Relaxed structures: R-3m Bi2Te2S(0001) on Pnma GeS(100)

2 cells of Bi2Te2S(0001) on 2 of GeS(100), with [1-210] along [001]; the film is strained by +3.5% and −2.3% in the plane and −0.9% along its normal. The learned potential PET-MAD placed the film on the substrate, for up to three pairs of terminations. DFT then relaxed up to 6 Å on each side of the interface, with the rest of the substrate held and the rest of the film rigid, and the same atoms of each slab alone.

The interface (12 Bi, 20 Ge, 26 S and 12 Te atoms), relaxed in r2SCAN+rVV10:
70
Lattice="0 4.4093 0 -7.2042 0 0 0 0 69.12" pbc="T T F"
Ge -4.503 2.646 7.4
Ge -0.901 2.646 7.4
S -6.301 4.247 7.71
S -2.699 4.247 7.71
S -4.499 2.056 9.742
S -0.897 2.056 9.742
Ge -6.3 0.457 10.043
Ge -2.698 0.457 10.043
Ge -4.503 3.83 12.764
Ge -0.9 3.83 12.764
S -6.304 2.235 13.06
S -2.702 2.235 13.06
S -4.503 0.03 15.129
S -0.9 0.03 15.129
Ge -6.304 1.626 15.425
Ge -2.702 1.626 15.425
Ge -4.503 2.784 18.024
Ge -0.9 2.784 18.024
S -6.304 4.379 18.319
S -2.702 4.379 18.319
S -4.503 2.174 20.389
S -0.9 2.174 20.389
Ge -6.304 0.579 20.684
Ge -2.702 0.579 20.684
Ge -4.503 3.83 23.283
Ge -0.9 3.83 23.283
S -6.304 2.235 23.579
S -2.702 2.235 23.579
S -4.503 0.03 25.648
S -0.9 0.03 25.648
Ge -6.304 1.626 25.944
Ge -2.702 1.626 25.944
Ge -0.886 2.691 28.616
Ge -4.488 2.672 28.665
S -6.283 4.284 28.943
S -2.695 4.284 28.936
S -4.484 2.065 31.023
S -0.883 2.089 30.952
Ge -6.303 0.474 31.286
Ge -2.664 0.471 31.279
Te -0.776 1.597 34.543
Te -4.376 3.807 34.529
Bi -5.515 1.594 36.299
Bi -1.921 3.816 36.303
S -3.078 1.59 38.025
S -6.679 3.813 38.026
Bi -0.62 1.599 39.748
Bi -4.222 3.804 39.748
Te -5.376 1.6 41.509
Te -1.774 3.804 41.509
Te -3.079 1.602 44.649
Te -6.682 3.807 44.649
Bi -0.629 1.6 46.41
Bi -4.231 3.804 46.41
S -5.429 1.603 48.13
S -1.827 3.807 48.13
Bi -3.021 1.599 49.849
Bi -6.623 3.804 49.849
Te -0.574 1.6 51.611
Te -4.176 3.804 51.611
Te -5.481 1.602 54.751
Te -1.879 3.807 54.751
Bi -3.03 1.6 56.512
Bi -6.632 3.804 56.512
S -0.583 1.606 58.219
S -4.185 3.811 58.219
Bi -5.355 1.605 59.955
Bi -1.753 3.81 59.955
Te -2.892 1.606 61.713
Te -6.494 3.811 61.713

The strained slab of R-3m Bi2Te2S(0001) alone (12 Bi, 6 S and 12 Te atoms), relaxed in r2SCAN+rVV10:
30
Lattice="0 4.4093 0 -7.2042 0 0 0 0 40.32" pbc="T T F"
Te -0.767 1.602 6.574
Te -4.37 3.805 6.574
Bi -5.509 1.604 8.332
Bi -1.906 3.81 8.332
S -3.075 1.604 10.066
S -6.676 3.808 10.067
Bi -0.624 1.603 11.781
Bi -4.226 3.807 11.781
Te -5.38 1.603 13.543
Te -1.778 3.808 13.543
Te -3.084 1.606 16.682
Te -6.686 3.81 16.682
Bi -0.633 1.603 18.444
Bi -4.235 3.808 18.444
S -5.433 1.606 20.163
S -1.831 3.811 20.163
Bi -3.026 1.603 21.883
Bi -6.628 3.807 21.883
Te -0.578 1.603 23.644
Te -4.18 3.808 23.644
Te -5.485 1.606 26.784
Te -1.883 3.81 26.784
Bi -3.034 1.603 28.545
Bi -6.636 3.808 28.545
S -0.587 1.61 30.252
S -4.189 3.814 30.252
Bi -5.359 1.608 31.989
Bi -1.757 3.813 31.989
Te -2.896 1.61 33.746
Te -6.498 3.814 33.746
